Relaxed crystal structures

CaIrO4 (P21), relaxed in r2SCAN:
{"group": "P2_1", "cell": {"a": 5.324, "b": 4.898, "c": 5.753, "beta": 101.96}, "sites": [["Ca", "2a", 0.2466, 0, 0.0677], ["Ir", "2a", 0.2475, 0.5602, 0.5005], ["O", "2a", 0.0219, 0.87, 0.382], ["O", "2a", 0.1437, 0.4235, 0.191], ["O", "2a", 0.3536, 0.7079, 0.8014], ["O", "2a", 0.4805, 0.2564, 0.616]]}

GeIrO4 (Cmmm), relaxed in r2SCAN:
{"group": "Cmmm", "cell": {"a": 6.34, "b": 6.296, "c": 3.033}, "sites": [["Ge", "2a", 0, 0, 0], ["Ir", "2c", 0.5, 0, 0.5], ["O", "4h", 0.1868, 0, 0.5], ["O", "4i", 0, 0.2985, 0]]}

GaOsO4 (C2/m), relaxed in r2SCAN:
{"group": "C2/m", "cell": {"a": 9.399, "b": 5.679, "c": 4.7, "beta": 94.1}, "sites": [["Os", "4g", 0, 0.2787, 0], ["Ga", "4i", 0.2278, 0, 0.5243], ["O", "8j", 0.1514, 0.259, 0.3037], ["O", "4i", 0.3892, 0, 0.2086], ["O", "4i", 0.0867, 0, 0.8181]]}

RhGeO4 (Cmmm), relaxed in r2SCAN:
{"group": "Cmmm", "cell": {"a": 6.34, "b": 6.317, "c": 2.979}, "sites": [["Ge", "2a", 0, 0, 0], ["Rh", "2c", 0.5, 0, 0.5], ["O", "4h", 0.1868, 0, 0.5], ["O", "4i", 0, 0.2992, 0]]}

FeIrO4 (Cmmm), relaxed in r2SCAN:
{"group": "Cmmm", "cell": {"a": 6.306, "b": 6.465, "c": 3.087}, "sites": [["Fe", "2a", 0, 0, 0], ["Ir", "2c", 0.5, 0, 0.5], ["O", "4h", 0.1993, 0, 0.5], ["O", "4i", 0, 0.3078, 0]]}

FeOsO4 (C2/m), relaxed in r2SCAN:
{"group": "C2/m", "cell": {"a": 9.344, "b": 5.701, "c": 4.741, "beta": 93.46}, "sites": [["Os", "4g", 0, 0.2759, 0], ["Fe", "4i", 0.2276, 0, 0.5101], ["O", "8j", 0.1444, 0.2612, 0.3056], ["O", "4i", 0.3849, 0, 0.1998], ["O", "4i", 0.092, 0, 0.8241]]}

GaReO4 (C2/m), relaxed in HSE06:
{"group": "C2/m", "cell": {"a": 9.413, "b": 5.606, "c": 4.698, "beta": 94.74}, "sites": [["Re", "4g", 0, 0.2873, 0], ["Ga", "4i", 0.2239, 0, 0.5276], ["O", "8j", 0.1488, 0.2606, 0.295], ["O", "4i", 0.3876, 0, 0.2173], ["O", "4i", 0.0871, 0, 0.811]]}

CoOsO4 (C2/m), relaxed in HSE06:
{"group": "C2/m", "cell": {"a": 9.379, "b": 5.718, "c": 4.726, "beta": 94.24}, "sites": [["Os", "4g", 0, 0.2726, 0], ["Co", "4i", 0.2351, 0, 0.5045], ["O", "8j", 0.1447, 0.262, 0.2832], ["O", "4i", 0.3945, 0, 0.2085], ["O", "4i", 0.0862, 0, 0.8214]]}

CoReO4 (C2/m), relaxed in HSE06:
{"group": "C2/m", "cell": {"a": 9.385, "b": 5.756, "c": 4.717, "beta": 92.55}, "sites": [["Re", "4g", 0, 0.2727, 0], ["Co", "4i", 0.2349, 0, 0.5107], ["O", "8j", 0.1389, 0.2591, 0.2765], ["O", "4i", 0.3918, 0, 0.2106], ["O", "4i", 0.0889, 0, 0.8183]]}

CoOsO4 (C2/m), relaxed in r2SCAN:
{"group": "C2/m", "cell": {"a": 8.822, "b": 5.649, "c": 4.574, "beta": 91.76}, "sites": [["Os", "4g", 0, 0.2724, 0], ["Co", "4i", 0.242, 0, 0.5051], ["O", "8j", 0.1413, 0.2599, 0.3264], ["O", "4i", 0.3669, 0, 0.1855], ["O", "4i", 0.1049, 0, 0.825]]}
